Relaxed structures: I-42d AgAlTe2(103) on Pnma Zr3N4(100)

1 cell of AgAlTe2(103) on 2 of Zr3N4(100), with [010] along [010]; the film is strained by +3.5% and −3.9% in the plane and −0.3% along its normal. The learned potential PET-MAD placed the film on the substrate, for up to three pairs of terminations. DFT then relaxed up to 6 Å on each side of the interface, with the rest of the substrate held and the rest of the film rigid, and the same atoms of each slab alone.

The interface (12 Ag, 12 Al, 80 N, 24 Te and 60 Zr atoms), relaxed in r2SCAN+rVV10:
188
Lattice="-6.5588 0 0 -3.2794 -10.8134 0 0 0 60.48" pbc="T T F"
N -7.382 -2.92 7.778
N -4.103 -2.92 7.778
Zr -5.742 -1.893 8.249
Zr -2.462 -1.893 8.249
N -9.002 -10.595 8.63
N -5.723 -10.595 8.63
N -5.74 -5.53 9.205
N -2.46 -5.53 9.205
Zr -7.365 -9.704 9.45
Zr -4.085 -9.704 9.45
Zr -7.38 -4.304 9.451
Zr -4.1 -4.304 9.451
N -5.742 -2.717 10.189
N -2.462 -2.717 10.189
N -7.384 -8.001 10.538
N -4.104 -8.001 10.538
Zr -5.744 -6.728 10.881
Zr -2.465 -6.728 10.881
N -7.37 -10.648 11.254
N -4.091 -10.648 11.254
Zr -5.73 -1.113 11.543
Zr -2.451 -1.113 11.543
N -7.381 -5.155 11.684
N -4.102 -5.155 11.684
Zr -5.743 -3.918 12.52
Zr -2.464 -3.918 12.52
N -4.101 -2.357 12.629
N -0.822 -2.357 12.629
Zr -7.378 -9.137 12.862
Zr -4.099 -9.137 12.862
N -5.74 -7.678 12.927
N -2.46 -7.678 12.927
N -9.018 -10.616 13.779
N -5.739 -10.616 13.779
Zr -7.379 -6.418 14.133
Zr -4.099 -6.418 14.133
N -5.739 -5.105 14.174
N -2.46 -5.105 14.174
Zr -4.099 -1.345 14.505
Zr -0.82 -1.345 14.505
N -7.379 -8.371 15.13
N -4.099 -8.371 15.13
N -5.739 -2.443 15.229
N -2.46 -2.443 15.229
Zr -9.018 -9.468 15.854
Zr -5.739 -9.468 15.854
N -7.379 -5.709 16.184
N -4.099 -5.709 16.184
Zr -5.739 -4.395 16.226
Zr -2.46 -4.395 16.226
N -4.099 -0.197 16.58
N -0.82 -0.197 16.58
Zr -5.739 -1.597 17.439
Zr -2.46 -1.597 17.439
N -7.379 -3.086 17.492
N -4.099 -3.086 17.492
N -9.018 -8.492 17.749
N -5.739 -8.492 17.749
Zr -7.379 -7.004 17.801
Zr -4.099 -7.004 17.801
N -5.739 -5.604 18.661
N -2.46 -5.604 18.661
Zr -7.379 -9.802 19.015
Zr -4.099 -9.802 19.015
N -5.739 -0.302 19.057
N -2.46 -0.302 19.057
Zr -7.379 -4.061 19.387
Zr -4.099 -4.061 19.387
N -7.379 -7.849 20.012
N -4.099 -7.849 20.012
N -5.739 -2.964 20.111
N -2.46 -2.964 20.111
Zr -5.739 -6.752 20.736
Zr -2.46 -6.752 20.736
N -7.379 -10.511 21.066
N -4.099 -10.511 21.066
Zr -5.739 -1.012 21.108
Zr -2.46 -1.012 21.108
N -7.379 -5.21 21.462
N -4.099 -5.21 21.462
Zr -5.739 -3.809 22.322
Zr -2.46 -3.809 22.322
N -4.099 -2.321 22.374
N -0.82 -2.321 22.374
N -5.739 -7.728 22.631
N -2.46 -7.728 22.631
Zr -7.379 -9.216 22.684
Zr -4.099 -9.216 22.684
N -9.018 -10.616 23.543
N -5.739 -10.616 23.543
Zr -7.379 -6.418 23.897
Zr -4.099 -6.418 23.897
N -5.739 -5.105 23.939
N -2.46 -5.105 23.939
Zr -4.099 -1.345 24.269
Zr -0.82 -1.345 24.269
N -7.379 -8.371 24.894
N -4.099 -8.371 24.894
N -5.739 -2.443 24.993
N -2.46 -2.443 24.993
Zr -9.018 -9.468 25.618
Zr -5.739 -9.468 25.618
N -7.379 -5.709 25.949
N -4.099 -5.709 25.949
Zr -5.739 -4.395 25.991
Zr -2.46 -4.395 25.991
N -4.099 -0.197 26.344
N -0.82 -0.197 26.344
Zr -5.736 -1.583 27.096
Zr -2.446 -1.661 27.25
N -7.325 -3.12 27.288
N -4.137 -3.115 27.273
N -9.041 -8.501 27.534
N -5.731 -8.48 27.541
Zr -4.098 -7.004 27.51
Zr -7.396 -6.971 27.571
N -5.735 -5.676 28.374
N -2.445 -5.614 28.483
Zr -7.405 -9.819 28.689
Zr -4.086 -9.826 28.734
N -5.797 -0.392 28.794
N -2.423 -0.272 28.778
Zr -7.384 -4.08 29.249
Zr -4.039 -4.13 29.204
N -2.446 -2.889 29.73
N -7.456 -7.991 29.894
N -4.063 -8.138 30.022
Zr -5.714 -6.843 30.34
N -5.713 -3.1 30.298
N -7.392 -10.586 30.619
Zr -2.409 -6.544 30.743
Zr -2.517 -1.103 30.741
Zr -5.706 -1.091 30.788
N -4.213 -5.396 30.923
N -7.196 -5.352 31.042
N -0.837 -0.016 31.129
Al -5.651 -4.423 31.695
Zr -7.397 -9.017 31.976
Zr -4.08 -8.967 32.112
N -2.426 -7.888 32.369
N -5.797 -7.808 32.416
Te -4.124 -0.921 33.344
Al -5.754 -7.08 34.164
Te -4.839 -4.664 34.164
Te -4.52 -9.248 35.07
Te -7.279 -2.44 35.239
Ag -2.731 -0.817 35.88
Te -7.662 -6.665 36.068
Ag -2.583 -4.242 36.053
Al -2.691 -8.584 36.809
Te -8.003 -10.758 37.423
Al -6.207 -2.1 37.563
Te -4.433 -4 38.106
Ag -6.125 -6.19 38.497
Te -4.251 -8.211 38.893
Ag -6.12 -10.236 39.283
Te -1.15 -1.597 39.664
Al -2.813 -3.558 40.142
Te -7.875 -5.642 40.582
Al -2.809 -7.729 41.024
Te -7.704 -9.686 41.496
Ag -6.125 -1.042 41.875
Te -4.251 -3.063 42.271
Ag -6.12 -5.088 42.66
Te -4.43 -7.263 43.041
Al -6.092 -9.223 43.52
Te -1.316 -0.494 43.959
Al -2.809 -2.581 44.402
Te -7.704 -4.538 44.873
Ag -2.846 -6.707 45.252
Te -7.53 -8.728 45.648
Ag -9.399 -10.753 46.037
Te -4.43 -2.115 46.418
Al -6.092 -4.075 46.897
Te -4.596 -6.159 47.337
Al -6.147 -8.223 47.804
Te -4.419 -10.153 48.226
Ag -2.74 -1.552 48.613
Te -7.595 -3.746 49.034
Ag -3.224 -5.603 49.706
Te -7.79 -7.771 49.803
Al -9.442 -9.782 50.343
Al -5.553 -3.581 50.624
Te -4.665 -1.149 50.596
Ag -5.574 -7.654 51.427
Ag -5.782 -10.74 51.578
Te -4.447 -5.181 52.147
Te -3.82 -9.375 52.687

The strained slab of I-42d AgAlTe2(103) alone (12 Ag, 12 Al and 24 Te atoms), relaxed in r2SCAN+rVV10:
48
Lattice="-6.5588 0 0 -3.2794 -10.8134 0 0 0 33.6" pbc="T T F"
Te -4.461 -0.905 6.708
Te -4.585 -5.079 7.75
Al -5.486 -2.647 8.086
Te -4.438 -9.132 8.88
Ag -3.104 -0.507 9.025
Al -5.68 -6.921 9.174
Te -1.001 -2.435 9.666
Ag -2.97 -4.428 9.929
Te -7.859 -6.643 10.499
Al -2.831 -8.787 10.916
Te -7.823 -10.81 11.372
Al -6.125 -2.037 11.81
Te -4.446 -4.01 12.274
Ag -6.133 -6.212 12.671
Te -4.259 -8.233 13.067
Ag -6.128 -10.258 13.457
Te -1.159 -1.619 13.837
Al -2.821 -3.58 14.316
Te -7.883 -5.664 14.756
Al -2.817 -7.751 15.198
Te -7.712 -9.709 15.67
Ag -6.133 -1.064 16.048
Te -4.259 -3.085 16.444
Ag -6.128 -5.11 16.834
Te -4.438 -7.285 17.215
Al -6.101 -9.245 17.693
Te -1.325 -0.516 18.133
Al -2.817 -2.603 18.575
Te -7.712 -4.561 19.047
Ag -2.854 -6.729 19.426
Te -7.538 -8.75 19.822
Ag -9.408 -10.775 20.211
Te -4.438 -2.137 20.592
Al -6.101 -4.097 21.071
Te -4.604 -6.181 21.51
Al -6.155 -8.245 21.978
Te -4.428 -10.175 22.399
Ag -2.748 -1.574 22.787
Te -7.603 -3.768 23.208
Ag -3.233 -5.626 23.88
Te -7.799 -7.794 23.977
Al -9.45 -9.805 24.517
Al -5.562 -3.603 24.798
Te -4.673 -1.171 24.77
Ag -5.582 -7.676 25.6
Ag -5.79 -10.762 25.752
Te -4.456 -5.203 26.321
Te -3.828 -9.397 26.861

The interface (12 Ag, 12 Al, 80 N, 24 Te and 60 Zr atoms), relaxed in r2SCAN+rVV10:
188
Lattice="-6.5588 0 0 -3.2794 -10.8134 0 0 0 57.6" pbc="T T F"
N -9.015 -8.363 6.505
N -5.735 -8.363 6.505
Zr -7.379 -7.085 6.771
Zr -4.099 -7.085 6.771
N -5.735 -5.548 7.478
N -2.455 -5.548 7.478
Zr -7.389 -9.865 7.712
Zr -4.109 -9.865 7.712
N -5.748 -0.284 7.725
N -2.469 -0.284 7.725
Zr -7.379 -4.199 8.353
Zr -4.099 -4.199 8.353
N -7.376 -7.814 8.749
N -4.096 -7.814 8.749
N -5.738 -3.023 8.932
N -2.459 -3.023 8.932
Zr -5.736 -6.785 9.571
Zr -2.457 -6.785 9.571
Zr -5.744 -0.979 9.673
Zr -2.465 -0.979 9.673
N -7.385 -10.477 9.801
N -4.105 -10.477 9.801
N -7.379 -5.196 10.187
N -4.099 -5.196 10.187
Zr -5.741 -3.709 11.131
Zr -2.461 -3.709 11.131
N -4.1 -2.324 11.165
N -0.82 -2.324 11.165
N -5.737 -7.746 11.411
N -2.458 -7.746 11.411
Zr -7.378 -9.28 11.507
Zr -4.098 -9.28 11.507
N -9.018 -10.616 12.33
N -5.739 -10.616 12.33
Zr -7.379 -6.418 12.684
Zr -4.099 -6.418 12.684
N -5.739 -5.105 12.726
N -2.46 -5.105 12.726
Zr -4.099 -1.345 13.056
Zr -0.82 -1.345 13.056
N -7.379 -8.371 13.681
N -4.099 -8.371 13.681
N -5.739 -2.443 13.781
N -2.46 -2.443 13.781
Zr -9.018 -9.468 14.405
Zr -5.739 -9.468 14.405
N -7.379 -5.709 14.736
N -4.099 -5.709 14.736
Zr -5.739 -4.395 14.778
Zr -2.46 -4.395 14.778
N -4.099 -0.197 15.131
N -0.82 -0.197 15.131
N -7.379 -3.086 16.043
N -4.099 -3.086 16.043
Zr -5.739 -1.597 15.991
Zr -2.46 -1.597 15.991
N -9.018 -8.492 16.301
N -5.739 -8.492 16.301
Zr -7.379 -7.004 16.353
Zr -4.099 -7.004 16.353
N -5.739 -5.604 17.213
N -2.46 -5.604 17.213
Zr -7.379 -9.802 17.566
Zr -4.099 -9.802 17.566
N -5.739 -0.302 17.608
N -2.46 -0.302 17.608
Zr -7.379 -4.061 17.939
Zr -4.099 -4.061 17.939
N -7.379 -7.849 18.563
N -4.099 -7.849 18.563
N -5.739 -2.964 18.663
N -2.46 -2.964 18.663
Zr -5.739 -6.752 19.288
Zr -2.46 -6.752 19.288
N -7.379 -10.511 19.618
N -4.099 -10.511 19.618
Zr -5.739 -1.012 19.66
Zr -2.46 -1.012 19.66
N -7.379 -5.21 20.014
N -4.099 -5.21 20.014
Zr -5.739 -3.809 20.873
Zr -2.46 -3.809 20.873
N -4.099 -2.321 20.926
N -0.82 -2.321 20.926
Zr -7.379 -9.216 21.235
Zr -4.099 -9.216 21.235
N -5.739 -7.728 21.183
N -2.46 -7.728 21.183
N -9.018 -10.616 22.095
N -5.739 -10.616 22.095
Zr -7.379 -6.418 22.449
Zr -4.099 -6.418 22.449
N -5.739 -5.105 22.49
N -2.46 -5.105 22.49
Zr -4.099 -1.345 22.821
Zr -0.82 -1.345 22.821
N -7.379 -8.371 23.446
N -4.099 -8.371 23.446
N -5.739 -2.443 23.545
N -2.46 -2.443 23.545
Zr -9.018 -9.468 24.17
Zr -5.739 -9.468 24.17
N -7.379 -5.709 24.5
N -4.099 -5.709 24.5
Zr -5.739 -4.395 24.542
Zr -2.46 -4.395 24.542
N -4.099 -0.197 24.896
N -0.82 -0.197 24.896
Zr -5.735 -1.545 25.729
N -4.108 -3.058 25.779
N -7.393 -3.046 25.791
Zr -2.474 -1.567 25.804
N -5.755 -8.505 26.047
Zr -7.371 -7.081 26.043
Zr -4.107 -7.119 26.033
N -9.005 -8.526 26.061
N -5.759 -5.599 26.942
N -2.458 -5.646 26.948
Zr -4.041 -9.861 27.511
Zr -7.342 -9.795 27.497
N -5.632 -0.355 27.46
N -2.458 -0.277 27.477
Zr -4.157 -4.08 27.64
Zr -7.403 -4.047 27.647
N -4.111 -7.85 28.242
N -7.373 -7.831 28.278
N -2.529 -2.931 28.411
N -5.755 -3.047 28.485
Zr -2.467 -6.653 28.804
Zr -5.715 -6.732 28.891
N -3.995 -10.601 29.479
Zr -5.697 -1.046 29.505
N -7.514 -5.21 29.573
N -4.042 -5.235 29.552
Zr -2.322 -0.985 29.59
N -7.359 -10.445 29.762
Zr -2.531 -3.906 30.369
Zr -5.946 -3.897 30.512
N -0.838 -2.505 30.6
N -4.254 -2.559 30.923
Al -7.052 -9.516 31.35
Te -5.819 -7.226 31.702
Al -3.86 -2.302 32.699
Te -2.239 -0.314 32.653
Te -2.433 -4.574 33.273
Te -8.66 -8.919 33.684
Ag -3.908 -6.903 33.707
Te -5.604 -2.285 34.676
Ag -3.743 -10.742 34.804
Al -7.21 -4.268 35.193
Te -5.784 -6.377 35.673
Al -7.357 -8.454 35.93
Te -5.703 -10.391 36.633
Ag -4.019 -1.808 36.91
Te -2.144 -3.829 37.306
Ag -4.014 -5.854 37.695
Te -8.882 -8.029 38.076
Al -3.986 -9.989 38.555
Te -5.769 -1.26 38.995
Al -7.261 -3.347 39.437
Te -5.597 -5.305 39.908
Ag -7.298 -7.473 40.287
Te -5.424 -9.494 40.683
Ag -4.014 -0.706 41.073
Te -2.324 -2.881 41.453
Al -3.986 -4.841 41.932
Te -2.489 -6.925 42.372
Al -3.982 -9.012 42.814
Te -5.597 -0.157 43.286
Ag -0.739 -2.325 43.664
Te -5.424 -4.346 44.061
Ag -7.293 -6.371 44.45
Te -5.603 -8.546 44.831
Al -7.266 -10.506 45.309
Te -2.489 -1.777 45.749
Al -4.04 -3.841 46.217
Te -2.313 -5.771 46.638
Ag -3.913 -7.984 47.026
Te -8.768 -10.178 47.447
Ag -1.118 -1.222 48.118
Te -5.684 -3.39 48.216
Al -7.336 -5.401 48.755
Al -6.726 -10.012 49.037
Te -5.838 -7.58 49.009
Ag -3.467 -3.272 49.839
Ag -3.675 -6.358 49.991
Te -2.341 -0.799 50.56
Te -1.713 -4.993 51.099

The interface (12 Ag, 12 Al, 80 N, 24 Te and 60 Zr atoms), relaxed in r2SCAN+rVV10:
188
Lattice="-6.5588 0 0 -3.2794 -10.8134 0 0 0 60.48" pbc="T T F"
N -9.015 -8.363 7.718
N -5.735 -8.363 7.718
Zr -7.379 -7.085 7.985
Zr -4.099 -7.085 7.985
N -5.735 -5.548 8.692
N -2.455 -5.548 8.692
Zr -7.389 -9.865 8.926
Zr -4.109 -9.865 8.926
N -5.748 -0.284 8.939
N -2.469 -0.284 8.939
Zr -7.379 -4.199 9.567
Zr -4.099 -4.199 9.567
N -7.376 -7.814 9.963
N -4.096 -7.814 9.963
N -5.738 -3.023 10.146
N -2.459 -3.023 10.146
Zr -5.736 -6.785 10.785
Zr -2.457 -6.785 10.785
Zr -5.744 -0.979 10.887
Zr -2.465 -0.979 10.887
N -7.385 -10.477 11.015
N -4.105 -10.477 11.015
N -7.379 -5.196 11.401
N -4.099 -5.196 11.401
Zr -5.741 -3.709 12.345
Zr -2.461 -3.709 12.345
N -4.1 -2.324 12.379
N -0.82 -2.324 12.379
N -5.737 -7.746 12.625
N -2.458 -7.746 12.625
Zr -7.378 -9.28 12.721
Zr -4.098 -9.28 12.721
N -9.018 -10.616 13.544
N -5.739 -10.616 13.544
Zr -7.379 -6.418 13.898
Zr -4.099 -6.418 13.898
N -5.739 -5.105 13.94
N -2.46 -5.105 13.94
Zr -4.099 -1.345 14.27
Zr -0.82 -1.345 14.27
N -7.379 -8.371 14.895
N -4.099 -8.371 14.895
N -5.739 -2.443 14.994
N -2.46 -2.443 14.994
Zr -9.018 -9.468 15.619
Zr -5.739 -9.468 15.619
N -7.379 -5.709 15.95
N -4.099 -5.709 15.95
Zr -5.739 -4.395 15.992
Zr -2.46 -4.395 15.992
N -4.099 -0.197 16.345
N -0.82 -0.197 16.345
Zr -5.739 -1.597 17.205
Zr -2.46 -1.597 17.205
N -7.379 -3.086 17.257
N -4.099 -3.086 17.257
N -9.018 -8.492 17.514
N -5.739 -8.492 17.514
Zr -7.379 -7.004 17.567
Zr -4.099 -7.004 17.567
N -5.739 -5.604 18.426
N -2.46 -5.604 18.426
Zr -7.379 -9.802 18.78
Zr -4.099 -9.802 18.78
N -5.739 -0.302 18.822
N -2.46 -0.302 18.822
Zr -7.379 -4.061 19.152
Zr -4.099 -4.061 19.152
N -7.379 -7.849 19.777
N -4.099 -7.849 19.777
N -5.739 -2.964 19.877
N -2.46 -2.964 19.877
Zr -5.739 -6.752 20.501
Zr -2.46 -6.752 20.501
N -7.379 -10.511 20.832
N -4.099 -10.511 20.832
Zr -5.739 -1.012 20.874
Zr -2.46 -1.012 20.874
N -7.379 -5.21 21.228
N -4.099 -5.21 21.228
Zr -5.739 -3.809 22.087
Zr -2.46 -3.809 22.087
N -4.099 -2.321 22.14
N -0.82 -2.321 22.14
Zr -7.379 -9.216 22.449
Zr -4.099 -9.216 22.449
N -5.739 -7.728 22.397
N -2.46 -7.728 22.397
N -9.018 -10.616 23.309
N -5.739 -10.616 23.309
Zr -7.379 -6.418 23.663
Zr -4.099 -6.418 23.663
N -5.739 -5.105 23.704
N -2.46 -5.105 23.704
Zr -4.099 -1.345 24.035
Zr -0.82 -1.345 24.035
N -7.379 -8.371 24.66
N -4.099 -8.371 24.66
N -5.739 -2.443 24.759
N -2.46 -2.443 24.759
Zr -9.018 -9.468 25.384
Zr -5.739 -9.468 25.384
N -7.379 -5.709 25.714
N -4.099 -5.709 25.714
Zr -5.739 -4.395 25.756
Zr -2.46 -4.395 25.756
N -4.099 -0.197 26.11
N -0.82 -0.197 26.11
Zr -2.461 -1.55 26.945
N -7.399 -3.08 27.024
N -4.091 -3.07 27.023
Zr -5.743 -1.57 26.978
N -9 -8.485 27.266
N -5.751 -8.491 27.272
Zr -7.371 -7.06 27.307
Zr -4.104 -7.091 27.299
N -5.733 -5.606 28.241
N -2.459 -5.62 28.244
Zr -7.349 -9.802 28.649
N -5.695 -0.3 28.602
N -2.443 -0.325 28.61
Zr -4.074 -9.832 28.717
Zr -7.384 -4.053 28.892
Zr -4.142 -4.047 28.886
N -7.378 -7.793 29.518
N -4.092 -7.79 29.47
N -5.782 -2.958 29.644
N -2.449 -3.006 29.727
Zr -2.459 -6.648 30.103
Zr -5.72 -6.713 30.193
N -7.338 -10.488 30.643
N -4.06 -10.579 30.658
Zr -2.436 -0.952 30.671
Zr -5.674 -0.939 30.668
N -7.412 -5.225 30.947
N -4.114 -5.191 30.905
Zr -5.735 -3.79 31.72
Zr -2.605 -3.753 31.718
N -4.13 -2.383 31.841
N -0.906 -2.4 32.204
Ag -7.473 -9.767 32.716
Te -5.231 -8.239 32.829
Ag -7.17 -6.224 33.137
Al -7.052 -2.178 33.993
Te -5.562 -4.31 34.475
Te -9.058 -10.753 34.614
Al -4.025 -8.64 35.07
Te -2.198 -6.774 35.418
Te -2.042 -2.3 36.246
Ag -3.486 -4.581 36.405
Ag -4.023 -0.411 36.691
Te -5.567 -9.068 37.134
Al -7.195 -7.077 37.561
Te -5.727 -4.968 38.031
Al -7.219 -2.881 38.474
Te -5.555 -0.923 38.945
Ag -3.977 -9.568 39.324
Te -8.661 -7.546 39.72
Ag -3.971 -5.522 40.109
Te -2.281 -3.347 40.49
Al -3.944 -1.387 40.969
Te -5.727 -10.116 41.409
Al -7.219 -8.029 41.851
Te -5.555 -6.071 42.322
Ag -7.256 -3.902 42.701
Te -5.382 -1.881 43.097
Ag -3.971 -10.67 43.487
Te -8.84 -8.495 43.867
Al -3.944 -6.535 44.346
Te -2.447 -4.45 44.786
Al -3.94 -2.363 45.228
Te -2.276 -0.406 45.7
Ag -7.256 -9.05 46.078
Te -5.382 -7.029 46.474
Ag -7.251 -5.004 46.864
Te -5.572 -2.793 47.26
Al -0.688 -0.819 47.723
Te -8.95 -9.596 48.174
Al -3.948 -7.569 48.628
Te -2.415 -5.431 49.033
Ag -4.085 -3.229 49.601
Te -2.128 -1.224 49.859
Al -6.811 -5.716 50.388
Ag -7.474 -10.12 50.504
Te -5.551 -7.917 50.657
Al -6.62 -1.449 51.442
Te -5.712 -3.867 51.799
Te -8.927 -10.467 52.788

The strained slab of I-42d AgAlTe2(103) alone (12 Ag, 12 Al and 24 Te atoms), relaxed in r2SCAN+rVV10:
48
Lattice="-6.5588 0 0 -3.2794 -10.8134 0 0 0 33.6" pbc="T T F"
Te -4.951 -8.217 6.741
Te -5.527 -3.98 7.287
Ag -6.872 -9.581 7.895
Ag -6.648 -6.447 8.004
Te -9.065 -10.776 8.788
Al -6.654 -2.392 8.815
Al -3.99 -8.588 9.075
Te -2.324 -6.589 9.61
Ag -4.351 -4.463 9.714
Te -2.14 -2.557 10.395
Ag -3.864 -0.357 10.771
Te -5.523 -8.976 11.199
Al -7.247 -7.037 11.617
Te -5.694 -4.972 12.094
Al -7.187 -2.885 12.536
Te -5.523 -0.927 13.008
Ag -3.944 -9.572 13.386
Te -8.629 -7.551 13.782
Ag -3.939 -5.526 14.172
Te -2.249 -3.351 14.552
Al -3.912 -1.391 15.031
Te -5.694 -10.12 15.471
Al -7.187 -8.033 15.913
Te -5.523 -6.075 16.385
Ag -7.224 -3.906 16.764
Te -5.349 -1.885 17.16
Ag -3.939 -10.674 17.549
Te -8.808 -8.499 17.93
Al -3.912 -6.539 18.409
Te -2.415 -4.455 18.848
Al -3.907 -2.368 19.291
Te -2.243 -0.41 19.762
Ag -7.224 -9.055 20.141
Te -5.349 -7.034 20.537
Ag -7.218 -5.009 20.926
Te -5.539 -2.797 21.322
Al -0.656 -0.823 21.786
Te -8.918 -9.601 22.237
Al -3.916 -7.573 22.69
Te -2.382 -5.435 23.096
Ag -4.052 -3.233 23.663
Te -2.095 -1.228 23.921
Al -6.779 -5.72 24.451
Ag -7.442 -10.124 24.566
Te -5.518 -7.921 24.72
Al -6.588 -1.453 25.505
Te -5.68 -3.871 25.862
Te -8.895 -10.471 26.851
